Relaxed crystal structures

TiRuTe (F-43m), relaxed in r2SCAN:
{"group": "F-43m", "cell": {"a": 6.103}, "sites": [["Ti", "4a", 0, 0, 0], ["Ru", "4c", 0.25, 0.25, 0.25], ["Te", "4b", 0.5, 0.5, 0.5]]}

TiNiGe (F-43m), relaxed in r2SCAN:
{"group": "F-43m", "cell": {"a": 5.619}, "sites": [["Ti", "4a", 0, 0, 0], ["Ni", "4c", 0.25, 0.25, 0.25], ["Ge", "4b", 0.5, 0.5, 0.5]]}

TiNiSi (F-43m), relaxed in r2SCAN:
{"group": "F-43m", "cell": {"a": 5.541}, "sites": [["Ti", "4a", 0, 0, 0], ["Ni", "4c", 0.25, 0.25, 0.25], ["Si", "4b", 0.5, 0.5, 0.5]]}

TiAuAl (F-43m), relaxed in r2SCAN:
{"group": "F-43m", "cell": {"a": 6.068}, "sites": [["Ti", "4a", 0, 0, 0], ["Au", "4c", 0.25, 0.25, 0.25], ["Al", "4b", 0.5, 0.5, 0.5]]}

TiAuGa (F-43m), relaxed in r2SCAN:
{"group": "F-43m", "cell": {"a": 6.05}, "sites": [["Ti", "4a", 0, 0, 0], ["Au", "4c", 0.25, 0.25, 0.25], ["Ga", "4b", 0.5, 0.5, 0.5]]}

TiCuGa (F-43m), relaxed in r2SCAN:
{"group": "F-43m", "cell": {"a": 5.727}, "sites": [["Ti", "4a", 0, 0, 0], ["Cu", "4c", 0.25, 0.25, 0.25], ["Ga", "4b", 0.5, 0.5, 0.5]]}

TiAuAl (P63/mmc), relaxed in r2SCAN:
{"group": "P6_3/mmc", "cell": {"a": 4.406, "c": 5.844}, "sites": [["Ti", "2a", 0, 0, 0], ["Au", "2c", "1/3", "2/3", 0.25], ["Al", "2d", "1/3", "2/3", 0.75]]}

TiAuAl (I4mm), relaxed in r2SCAN:
{"group": "I4mm", "cell": {"a": 2.938, "c": 11.236}, "sites": [["Ti", "2a", 0, 0, 0], ["Al", "2a", 0, 0, 0.3373], ["Au", "2a", 0, 0, 0.6784]]}

MgAuAl (I4mm), no spin, relaxed in r2SCAN:
{"group": "I4mm", "cell": {"a": 3.512, "c": 8.404}, "sites": [["Mg", "2a", 0, 0, 0], ["Al", "2a", 0, 0, 0.3226], ["Au", "2a", 0, 0, 0.6678]]}
